Relaxed structures from a DFT study of these cases:
- an O vacancy with added 2 F near the interface of amorphous Al2O3 on amorphous In3GaZn2O8
- an O vacancy near the interface of amorphous Al2O3 on amorphous In3GaZn2O8

They can include metastable forms and reference structures, such as a clean host or a free molecule. Learned potentials proposed many of the starting structures, and made any amorphous part.

A periodic cell (Al52F2Ga10In30O157Zn20), relaxed in r2SCAN:
271
Lattice="11 0 0 0 11 0 0 0 26.1985" pbc="T T T"
O 7.537 9.556 0.1
O 0.322 10.082 0.105
In 8.199 3.568 0.512
O 5.578 7.205 0.646
Zn 3.645 0.345 0.734
In 2.573 3.73 0.662
Zn 6.967 0.289 0.779
In 9.4 9.265 0.907
Ga 5.73 5.3 1.026
O 5.989 3.223 1.087
In 3.47 7.484 1.077
O 1.322 7.789 1.099
In 10.844 6.27 1.272
O 3.844 5.251 1.399
Zn 10.995 2.395 1.549
O 9.149 5.083 1.493
O 3.271 9.671 1.642
O 3.373 2 1.819
O 9.156 2.234 1.773
Zn 1.343 9.746 1.899
O 9.472 7.676 2.181
O 5.817 0.147 2.326
O 0.841 0.744 2.427
O 1.301 3.521 2.425
O 8.792 10.561 2.47
In 5.376 2.135 2.727
O 6.446 5.526 2.779
O 3.954 7.332 3.142
Ga 10.331 0.048 3.345
Ga 2.221 1.761 3.333
Zn 8.39 5.462 3.268
Zn 4.063 5.039 3.401
O 0.476 6.435 3.466
O 0.227 9.407 3.564
In 4.093 9.608 3.565
Zn 8.932 2.566 3.672
O 7.157 1.949 3.946
Ga 10.106 7.749 3.913
O 4.742 3.442 4.139
In 6.088 7.088 4.144
In 7.21 10.761 4.096
O 3.231 0.4 4.238
Zn 2.266 7.074 4.185
O 5.967 9.097 4.159
In 0.652 4.443 4.28
O 9.523 4.252 4.427
O 8.28 7.071 4.546
O 10.021 1.221 4.654
O 2.656 5.264 4.735
O 1.683 2.602 4.908
O 2.765 8.693 5.179
Zn 0.997 9.412 5.39
O 8.57 9.962 5.568
In 6.122 2.686 5.675
O 10.621 7.985 5.726
O 6.007 0.431 5.806
O 5.04 6.817 5.938
Zn 4.028 0.531 6.007
O 7.135 4.446 6.193
Zn 1.125 1.577 6.438
In 2.749 4.013 6.419
O 4.215 2.406 6.536
O 0.566 4.804 6.457
In 8.549 8.018 6.499
In 9.474 0.522 6.601
In 9.278 4.197 6.595
F 7.971 2.142 6.711
O 0.606 10.651 6.842
Zn 0.263 6.596 7.016
In 3.814 8.134 6.991
O 10.433 2.34 7.091
Zn 5.781 5.46 7.071
O 9.301 6.25 7.476
O 4.146 10.199 7.513
O 6.993 8.634 7.715
O 1.645 7.798 7.78
In 6.397 10.654 7.753
O 2.025 2.583 7.875
O 4.069 4.699 7.981
Ga 0.768 9.433 8.25
O 8.385 0.278 8.415
O 5.934 1.582 8.575
In 4.06 2.477 8.671
O 6.438 5.909 8.815
O 9.198 3.807 8.896
O 10.094 9.021 8.92
In 0.243 2.932 8.985
In 7.753 2.277 9.13
Zn 8.338 5.541 9.107
O 4.216 7.833 9.083
In 6.488 7.881 9.622
O 10.981 0.983 9.743
In 3.913 10.051 9.697
Zn 2.156 7.507 9.798
O 1.806 9.589 9.766
In 4.591 5.475 9.903
O 3.31 1.068 10.041
O 6.011 9.925 10.05
In 9.373 10.795 10.196
O 1.521 3.732 10.405
O 8.424 7.02 10.437
Ga 10.054 7.859 10.39
F 6.95 3.727 10.481
Zn 1.542 0.372 10.592
O 4.367 3.478 10.62
O 0.458 6.766 10.591
O 8.286 1.396 10.992
O 3.074 6.392 11.12
O 5.893 6.475 11.349
Ga 2.792 2.748 11.414
O 9.833 9.309 11.607
In 1.32 5.277 11.874
O 3.675 9.575 11.88
Zn 5.741 3.16 11.972
Zn 5.715 10.509 11.986
O 1.94 1.293 12.234
Zn 7.722 6.347 12.208
In 4.483 7.604 12.313
In 8.982 2.714 12.369
O 10.629 3.909 12.546
O 5.58 1.297 12.591
O 2.791 3.984 12.822
O 7.818 4.475 12.799
O 6.19 8.823 12.757
Ga 9.875 8.82 13.376
O 10.041 1.208 13.454
O 8.578 7.475 13.623
In 2.488 9.505 13.606
Ga 0.855 1.442 13.658
O 0.624 8.392 13.77
O 0.845 5.657 14.001
O 3.359 7.581 13.991
O 5.57 3.581 14.051
Al 10.92 4.211 14.248
Ga 6.029 1.554 14.335
Al 7.287 4.095 14.413
Zn 3.749 4.261 14.386
O 7.775 2.351 14.508
In 7.08 8.737 14.585
O 1.403 10.969 14.59
O 0.928 2.873 14.795
O 9.344 9.838 14.87
O 6.491 10.743 14.895
Al 0.766 7.087 14.95
O 9.524 4.45 15.33
In 9.218 0.981 15.376
O 7.193 5.542 15.454
O 3.112 9.405 15.733
O 4.038 5.75 15.812
Al 3.639 7.655 15.81
O 10.235 7.238 15.878
O 5.618 7.697 15.921
Al 8.887 6.053 15.986
O 5.343 1.611 16.125
O 1.94 6.9 16.214
O 3.026 3.526 16.274
Al 1.868 10.528 16.276
Al 5.694 5.886 16.436
Al 9.771 8.914 16.358
Al 6.246 0.146 16.605
Al 1.238 2.649 16.574
O 8.083 8.339 16.625
Al 2.392 5.212 16.675
O 10.42 2.08 16.782
O 2.089 1.148 16.892
O 0.292 9.745 16.919
O 7.985 0.341 16.985
Al 4.526 2.897 17.029
O 0.689 4.37 17.015
Al 9.777 3.72 17.233
O 5.674 4.228 17.278
O 5.511 9.81 17.438
Al 6.531 8.252 17.498
O 8.864 5.293 17.617
O 8.026 2.969 17.738
O 3.852 7.739 17.847
O 6.556 6.437 17.994
Al 7.245 4.526 18.109
O 2.592 10.271 18.226
Al 4.066 9.389 18.329
Al 7.956 1.368 18.416
O 2.564 5.324 18.433
O 4.145 2.098 18.522
Al 2.514 1.156 18.733
Al 0.828 9.672 18.657
O 1.433 2.637 18.754
Al 2.677 6.988 18.927
Al 1.082 4.433 19.038
O 6.428 0.707 19.067
O 10.199 3.581 19.097
O 1.31 8.052 19.142
O 6.834 8.581 19.248
O 10.131 9.166 19.245
O 0.045 5.834 19.416
O 0.782 0.285 19.503
O 9.317 1.013 19.456
Al 10.875 1.95 19.488
Al 7.2 6.856 19.712
O 7.475 4.793 19.87
Al 9.428 5.098 19.88
Al 10.641 7.504 19.89
Al 5.044 1.614 19.989
O 8.912 6.869 20.042
O 4.514 9.401 20.116
Al 9.463 10.431 20.246
Al 6.356 10.038 20.259
O 3.291 0.93 20.44
O 3.401 6.842 20.527
O 1.797 4.381 20.888
O 5.907 6.448 20.873
O 5.916 2.882 20.973
O 7.946 10.291 21.033
O 0.443 1.977 21.231
O 5.56 0.419 21.327
Al 6.123 4.688 21.308
Al 4.806 7.822 21.268
Al 0.967 0.263 21.41
O 2.049 9.853 21.496
Al 3.767 10.51 21.46
O 9.842 4.672 21.574
Al 2.921 5.552 21.615
O 0.124 7.489 21.602
O 10.417 10.477 21.696
O 6.15 8.845 21.941
Al 1.348 3.16 22.081
O 4.341 4.634 22.173
Al 6.517 1.716 22.315
Al 1.677 8.207 22.352
Al 0.089 5.802 22.465
O 3.607 8.319 22.556
Al 7.529 9.649 22.623
O 8.175 2.365 22.702
O 7.167 4.915 22.812
O 1.86 6.355 22.781
O 2.749 2.486 22.993
Al 8.823 4.197 22.96
O 3.969 10.956 23.248
O 0.617 4.105 23.346
O 1.019 0.481 23.38
O 8.964 8.976 23.425
Al 10.441 10.074 23.385
O 6.963 0.132 23.509
Al 4.13 3.475 23.498
O 5.579 2.47 23.665
O 9.745 5.923 23.682
Al 2.655 0.917 23.841
O 0.728 8.871 23.814
O 4.963 6.434 24.092
Al 6.533 5.804 24.221
Al 4.104 7.907 24.178
Al 8.6 1.653 24.286
Al 9.204 7.435 24.323
Al 5.383 10.798 24.316
O 9.828 0.392 24.528
O 9.32 3.446 24.636
O 7.52 7.181 24.79
O 5.322 9.102 24.795
Al 0.058 3.856 24.975
Al 0.549 0.624 25.302
O 3.991 3.445 25.281
O 2.778 8.022 25.297
O 2.355 0.616 25.508
O 7.468 1.839 25.646
Al 5.667 2.59 25.552
O 6.633 4.7 25.59
Al 1.013 8.435 25.561
O 10.256 7.737 25.706
O 5.178 0.794 25.759
O 0.459 2.33 25.811
Al 6.509 8.247 25.803
O 0.861 4.923 26.127

A periodic cell (Al52F2Ga10In30O157Zn20), relaxed in r2SCAN:
271
Lattice="11 0 0 0 11 0 0 0 26.1985" pbc="T T T"
O 7.536 9.55 0.109
O 0.318 10.086 0.109
In 8.207 3.557 0.504
Zn 3.621 0.349 0.714
In 2.566 3.729 0.66
O 5.589 7.195 0.657
Zn 6.94 0.278 0.771
In 9.403 9.291 0.908
Ga 5.726 5.287 1.03
O 5.985 3.212 1.103
In 3.471 7.476 1.061
O 1.323 7.784 1.092
In 10.821 6.274 1.242
O 3.839 5.247 1.402
O 9.114 5.095 1.491
Zn 0.005 2.369 1.556
O 3.262 9.675 1.621
O 3.365 1.994 1.811
O 9.162 2.239 1.782
Zn 1.338 9.745 1.901
O 9.46 7.683 2.156
O 5.821 0.112 2.344
O 1.309 3.506 2.433
O 0.85 0.746 2.468
O 8.798 10.563 2.499
In 5.355 2.102 2.721
O 6.407 5.507 2.8
O 3.976 7.354 3.121
Zn 8.364 5.454 3.274
Ga 10.335 0.049 3.382
Ga 2.235 1.773 3.353
Zn 4.094 5.027 3.404
O 0.479 6.435 3.422
In 4.101 9.617 3.527
O 0.229 9.405 3.551
Zn 8.918 2.572 3.67
O 7.143 1.933 3.95
Ga 10.111 7.749 3.874
O 4.706 3.399 4.142
Zn 2.27 7.075 4.13
In 6.082 7.109 4.135
In 7.207 10.76 4.117
O 3.315 0.438 4.223
In 0.65 4.462 4.252
O 5.938 9.122 4.256
O 9.524 4.255 4.419
O 8.263 7.084 4.516
O 10.002 1.244 4.675
O 2.665 5.271 4.711
O 1.67 2.612 4.932
O 2.767 8.695 5.129
Zn 0.992 9.367 5.406
In 6.117 2.711 5.649
O 8.586 9.97 5.561
O 10.612 7.969 5.673
O 6.083 0.461 5.924
O 5.048 6.783 5.923
Zn 4.094 0.464 5.999
O 7.157 4.465 6.111
In 2.704 4.021 6.408
O 0.554 4.856 6.417
Zn 1.07 1.594 6.453
O 4.216 2.356 6.542
In 8.554 8.036 6.46
In 9.448 0.521 6.606
In 9.312 4.265 6.589
F 7.906 2.163 6.813
O 0.606 10.667 6.76
In 3.791 8.101 6.933
Zn 0.294 6.666 7.017
Zn 5.809 5.443 7.056
O 10.375 2.322 7.179
O 9.328 6.325 7.452
O 4.2 10.14 7.512
O 7.02 8.616 7.722
O 1.643 7.909 7.76
O 1.95 2.606 7.903
O 4.061 4.673 7.923
In 6.411 10.636 7.862
Ga 0.816 9.702 8.369
O 8.389 0.294 8.488
In 3.932 2.409 8.595
O 9.175 3.949 8.807
O 6.486 5.731 8.828
O 5.963 1.601 8.91
O 10.14 9.059 8.921
O 4.284 7.704 8.994
In 7.881 2.354 9.07
In 0.138 2.754 9.134
Zn 8.43 5.676 9.096
O 0.427 0.544 9.339
In 6.472 7.773 9.574
Zn 2.041 7.43 9.707
In 3.987 9.781 9.699
In 4.55 5.391 9.861
O 1.901 9.457 9.875
O 3.609 0.834 10.006
O 6.059 9.812 10.133
In 9.615 10.86 10.142
O 1.378 3.801 10.415
Ga 10.003 7.951 10.409
O 9.414 1.888 10.55
O 4.244 3.365 10.523
O 8.38 7.101 10.456
Zn 1.823 0.315 10.648
O 0.347 6.793 10.588
Zn 5.364 1.725 10.879
F 7.076 2.908 11.032
O 2.973 6.335 11.014
O 5.814 6.395 11.258
Ga 2.681 3.032 11.499
O 9.857 9.411 11.631
In 1.144 5.387 11.918
O 3.723 9.412 11.934
O 1.942 1.456 12.157
Zn 5.667 10.126 12.209
In 8.91 2.876 12.338
Zn 7.626 6.517 12.265
In 4.376 7.347 12.349
O 5.519 0.971 12.588
O 10.641 3.947 12.603
O 2.746 4.234 12.851
O 7.891 4.696 12.87
O 6.172 8.428 12.868
O 10.006 1.26 13.385
Ga 9.915 8.916 13.411
Ga 0.825 1.451 13.605
O 8.654 7.571 13.631
In 2.512 9.422 13.631
O 0.631 8.399 13.83
O 3.312 7.483 14.045
O 0.779 5.699 14.071
Ga 5.967 1.632 14.231
O 7.745 2.392 14.338
O 5.493 3.544 14.253
Al 7.159 4.147 14.332
Al 10.933 4.209 14.302
Zn 3.732 4.279 14.421
O 1.461 10.988 14.509
In 7.118 8.674 14.658
O 0.961 2.857 14.776
O 6.498 10.692 14.781
O 9.405 9.906 14.915
Al 0.732 7.107 15.041
In 9.177 1.041 15.318
O 9.578 4.404 15.422
O 7.212 5.538 15.483
O 3.107 9.382 15.726
O 4.038 5.748 15.888
Al 3.637 7.626 15.864
Al 8.917 5.974 16.028
O 10.188 7.25 15.955
O 5.616 7.679 15.966
O 5.319 1.553 16.055
Al 1.867 10.532 16.232
O 3.032 3.512 16.285
O 1.926 6.892 16.283
Al 9.759 8.953 16.406
Al 6.231 0.098 16.473
Al 5.709 5.869 16.478
Al 1.254 2.636 16.564
Al 2.403 5.194 16.716
O 8.055 8.459 16.671
O 10.429 2.058 16.76
O 7.934 0.386 16.916
O 2.097 1.133 16.872
O 0.327 9.74 16.907
Al 4.558 2.865 16.984
O 0.716 4.348 17.037
Al 9.785 3.684 17.254
O 5.685 4.205 17.312
O 5.513 9.83 17.432
Al 6.517 8.261 17.53
O 8.874 5.265 17.675
O 8.036 2.949 17.757
O 3.862 7.752 17.875
O 6.576 6.435 18.018
Al 7.249 4.496 18.141
O 2.608 10.273 18.231
Al 4.082 9.405 18.349
Al 7.94 1.334 18.396
O 4.18 2.058 18.485
O 2.58 5.311 18.47
Al 0.851 9.665 18.646
Al 2.541 1.145 18.715
O 1.448 2.61 18.758
Al 2.682 6.984 18.94
Al 1.092 4.411 19.05
O 6.455 0.682 19.13
O 10.217 3.556 19.108
O 1.319 8.051 19.156
O 10.131 9.15 19.207
O 6.82 8.58 19.276
O 9.324 0.974 19.416
O 0.054 5.821 19.418
O 0.786 0.262 19.507
Al 10.884 1.92 19.481
Al 7.207 6.853 19.729
O 7.476 4.782 19.896
Al 9.433 5.09 19.869
Al 10.649 7.494 19.884
Al 5.054 1.607 19.983
O 8.919 6.864 20.046
O 4.524 9.41 20.133
Al 9.466 10.406 20.23
Al 6.365 10.055 20.273
O 3.308 0.935 20.43
O 3.406 6.841 20.541
O 1.799 4.367 20.897
O 5.913 6.449 20.891
O 5.903 2.885 20.974
O 7.96 10.277 21.046
O 0.438 1.958 21.229
Al 6.124 4.687 21.315
Al 4.811 7.825 21.278
Al 0.964 0.247 21.402
O 5.558 0.423 21.358
O 2.064 9.856 21.508
Al 3.777 10.522 21.465
O 9.841 4.668 21.572
Al 2.921 5.545 21.62
O 0.129 7.486 21.6
O 10.423 10.446 21.682
O 6.147 8.848 21.97
Al 1.341 3.145 22.081
O 4.34 4.633 22.188
Al 6.508 1.727 22.311
Al 1.684 8.2 22.352
Al 0.088 5.794 22.461
O 3.607 8.307 22.564
Al 7.535 9.645 22.635
O 8.169 2.358 22.696
O 7.167 4.905 22.82
O 1.856 6.344 22.785
O 2.746 2.472 22.991
Al 8.823 4.184 22.956
O 0.611 4.086 23.348
O 3.968 10.947 23.261
O 1.005 0.473 23.379
O 8.966 8.963 23.431
Al 10.441 10.06 23.376
O 6.984 0.135 23.532
Al 4.122 3.464 23.501
O 5.576 2.464 23.672
O 9.752 5.913 23.687
Al 2.645 0.904 23.834
O 0.733 8.867 23.814
O 4.969 6.436 24.115
Al 6.532 5.791 24.228
Al 4.113 7.909 24.182
Al 8.566 1.615 24.275
Al 9.207 7.423 24.325
Al 5.389 10.799 24.32
O 9.816 0.375 24.521
O 9.306 3.434 24.636
O 7.528 7.161 24.804
O 5.329 9.103 24.807
Al 0.043 3.841 24.972
Al 0.534 0.621 25.29
O 3.983 3.44 25.284
O 2.781 8.024 25.295
O 2.338 0.617 25.5
Al 5.666 2.6 25.558
O 6.614 4.671 25.589
Al 1.015 8.435 25.559
O 7.462 1.83 25.656
O 10.26 7.738 25.705
O 5.176 0.793 25.769
O 0.44 2.319 25.816
Al 6.515 8.235 25.807
O 0.844 4.908 26.13

A periodic cell (Al52F2Ga10In30O157Zn20), relaxed in r2SCAN:
271
Lattice="11 0 0 0 11 0 0 0 26.1985" pbc="T T T"
O 7.531 9.5 0.184
O 0.305 10.106 0.159
In 8.216 3.523 0.381
In 2.565 3.711 0.642
O 5.546 7.168 0.608
Zn 3.606 0.324 0.713
Zn 6.92 0.253 0.787
O 9.172 5.191 1.012
Ga 5.704 5.269 1.02
In 9.384 9.202 1.018
O 5.973 3.202 1.128
In 3.467 7.472 1.075
O 1.32 7.823 1.119
In 10.93 6.259 1.25
O 3.827 5.229 1.397
Zn 0.013 2.356 1.559
O 9.16 2.258 1.709
O 3.281 9.668 1.67
O 3.352 1.987 1.804
Zn 1.349 9.779 1.934
O 9.371 7.55 2.325
O 5.855 0.114 2.405
O 1.298 3.512 2.44
O 0.856 0.74 2.53
O 8.81 10.559 2.529
O 6.501 5.624 2.726
Zn 8.433 5.701 2.733
In 5.297 2.114 2.759
O 3.914 7.284 3.14
Ga 10.312 0.083 3.444
Ga 2.262 1.751 3.362
Zn 4.039 5.187 3.413
O 0.513 6.468 3.454
In 4.227 9.545 3.528
Zn 8.858 2.665 3.561
O 0.191 9.414 3.579
O 7.114 1.998 3.932
O 9.429 4.454 3.975
Ga 10.153 7.732 4.022
In 7.233 10.745 4.149
O 3.508 0.483 4.165
O 4.634 3.52 4.162
Zn 2.251 7.135 4.206
O 6.076 8.986 4.22
In 0.624 4.429 4.251
In 6.308 6.929 4.423
O 9.966 1.394 4.636
O 2.576 5.307 4.812
O 1.733 2.59 4.941
O 8.453 7.047 4.881
O 2.803 8.788 5.128
Zn 1.042 9.494 5.385
O 8.768 10.035 5.519
In 6.189 2.835 5.604
O 6.856 4.88 5.703
O 10.752 8.031 5.802
Zn 4.245 0.489 5.95
O 6.293 0.541 5.966
In 8.943 5.085 5.971
O 4.906 6.827 5.961
In 3.06 3.922 6.235
O 0.063 4.88 6.223
Zn 1.083 1.69 6.529
In 9.469 0.654 6.584
O 4.402 2.337 6.584
In 8.775 8.307 6.777
F 7.938 2.877 6.898
O 0.662 10.697 6.85
Zn 0.34 6.56 7.041
In 3.806 8.224 6.97
Zn 5.713 5.561 7.151
O 10.422 2.262 7.343
O 4.236 10.248 7.469
O 9.316 6.409 7.623
O 2.042 2.837 7.787
O 1.683 7.78 7.77
O 7.029 8.737 7.766
O 4.202 4.617 8.033
In 6.383 10.736 7.966
Ga 0.79 9.435 8.228
O 8.393 0.429 8.401
In 3.968 2.452 8.672
O 6.575 5.903 8.791
O 10.055 9.074 8.812
O 5.975 1.648 8.938
In 7.938 2.473 9.023
O 4.237 7.911 9.041
In 0.275 3.03 9.088
Zn 8.49 5.553 9.222
O 9.366 3.871 9.582
In 6.486 7.87 9.628
Zn 2.251 7.428 9.74
In 3.895 9.953 9.725
O 3.264 0.901 9.828
O 1.742 9.569 9.782
In 4.857 5.192 10.045
O 10.909 1.161 10.064
O 6.018 9.92 10.131
In 9.301 10.931 10.26
O 1.618 3.81 10.429
F 6.803 3.792 10.354
Ga 10.087 7.959 10.359
O 8.457 7.128 10.452
Zn 1.552 0.403 10.59
O 0.494 6.854 10.56
O 4.354 3.244 10.659
O 8.045 1.488 10.998
Zn 5.901 1.978 10.97
O 3.163 6.279 11.021
O 5.944 6.476 11.31
Ga 2.791 2.895 11.584
O 9.88 9.412 11.568
In 1.296 5.37 11.878
O 3.653 9.46 11.883
O 2.044 1.342 12.237
In 9.019 2.871 12.193
Zn 7.765 6.431 12.222
Zn 5.593 10.298 12.198
In 4.43 7.443 12.326
O 10.723 3.921 12.52
O 5.415 1.131 12.591
O 7.928 4.594 12.809
O 6.125 8.618 12.834
O 2.78 4.167 12.891
O 10.036 1.282 13.343
Ga 9.906 8.915 13.356
Ga 0.85 1.441 13.604
O 8.623 7.585 13.58
In 2.491 9.464 13.62
O 0.623 8.403 13.78
O 0.777 5.705 13.997
O 3.327 7.522 14.012
Al 10.948 4.204 14.235
Ga 5.976 1.668 14.252
O 5.549 3.589 14.268
Al 7.242 4.12 14.332
O 7.758 2.374 14.39
Zn 3.789 4.307 14.427
In 7.102 8.711 14.614
O 1.405 10.971 14.551
O 0.961 2.864 14.765
O 6.482 10.73 14.768
O 9.396 9.909 14.861
Al 0.735 7.104 14.981
In 9.184 1.047 15.283
O 9.592 4.411 15.364
O 7.239 5.554 15.439
O 3.097 9.387 15.725
Al 3.635 7.634 15.837
O 4.048 5.763 15.879
O 10.189 7.256 15.897
O 5.624 7.691 15.94
Al 8.936 5.973 15.998
O 5.309 1.569 16.068
O 1.921 6.882 16.233
O 3.031 3.523 16.289
Al 1.855 10.53 16.252
Al 5.732 5.877 16.442
Al 9.758 8.958 16.352
Al 6.229 0.113 16.465
Al 1.252 2.639 16.541
O 8.059 8.479 16.636
O 10.43 2.058 16.745
Al 2.402 5.201 16.707
O 7.938 0.381 16.905
O 2.09 1.139 16.881
O 0.305 9.736 16.917
Al 4.558 2.882 16.988
O 0.709 4.343 17.044
Al 9.794 3.681 17.244
O 5.697 4.22 17.295
O 5.509 9.836 17.422
Al 6.528 8.273 17.505
O 8.884 5.261 17.638
O 8.041 2.946 17.752
O 3.853 7.752 17.864
O 6.594 6.445 17.991
Al 7.261 4.497 18.122
O 2.595 10.271 18.23
Al 4.077 9.406 18.336
Al 7.944 1.328 18.383
O 4.173 2.075 18.488
O 2.571 5.321 18.462
Al 2.536 1.151 18.716
Al 0.835 9.658 18.655
O 1.443 2.608 18.784
Al 2.688 6.987 18.946
Al 1.091 4.409 19.047
O 6.456 0.679 19.131
O 10.207 3.554 19.114
O 1.318 8.044 19.163
O 10.133 9.142 19.239
O 6.824 8.584 19.259
O 9.316 0.971 19.42
O 0.051 5.813 19.435
O 0.774 0.256 19.524
Al 10.877 1.919 19.489
Al 7.207 6.857 19.708
O 7.478 4.777 19.882
Al 9.433 5.083 19.887
Al 10.648 7.488 19.898
Al 5.047 1.599 19.971
O 8.916 6.856 20.048
O 4.521 9.403 20.13
Al 9.46 10.404 20.239
Al 6.364 10.051 20.264
O 3.318 0.919 20.421
O 3.409 6.835 20.548
O 1.803 4.364 20.901
O 5.915 6.447 20.875
O 5.888 2.885 20.959
O 7.953 10.261 21.052
O 0.42 1.955 21.244
Al 6.122 4.687 21.297
Al 4.809 7.818 21.283
Al 0.94 0.243 21.418
O 5.559 0.414 21.363
O 2.047 9.86 21.525
Al 3.767 10.508 21.468
O 9.829 4.671 21.599
Al 2.921 5.54 21.629
O 0.127 7.48 21.616
O 10.401 10.442 21.704
O 6.141 8.837 21.976
Al 1.34 3.141 22.08
O 4.341 4.621 22.192
Al 6.482 1.73 22.277
Al 1.678 8.196 22.363
Al 0.093 5.792 22.493
O 3.601 8.325 22.566
Al 7.537 9.614 22.635
O 8.148 2.315 22.66
O 7.168 4.882 22.809
O 1.867 6.349 22.797
Al 8.799 4.105 22.932
O 2.74 2.447 22.98
O 3.964 10.943 23.271
O 0.988 0.463 23.398
O 0.632 4.087 23.351
Al 10.425 10.034 23.39
Al 4.116 3.435 23.487
O 8.957 8.928 23.453
O 7.017 0.117 23.554
O 5.562 2.421 23.666
Al 2.63 0.889 23.843
O 9.818 5.918 23.76
O 0.719 8.855 23.839
O 4.975 6.458 24.071
Al 8.492 1.504 24.228
Al 6.52 5.774 24.212
Al 4.109 7.924 24.185
Al 5.393 10.809 24.32
Al 9.214 7.404 24.385
O 9.797 0.343 24.528
O 9.302 3.389 24.581
O 7.525 7.125 24.826
O 5.342 9.111 24.805
Al 0.022 3.872 24.967
Al 0.503 0.628 25.297
O 3.972 3.411 25.271
O 2.781 8.051 25.315
O 2.318 0.613 25.514
O 6.544 4.613 25.548
O 7.432 1.795 25.634
Al 5.65 2.601 25.565
Al 1.011 8.48 25.588
O 5.168 0.776 25.792
O 0.427 2.335 25.819
O 10.243 7.773 25.784
Al 6.507 8.216 25.803
O 0.916 4.912 26.106
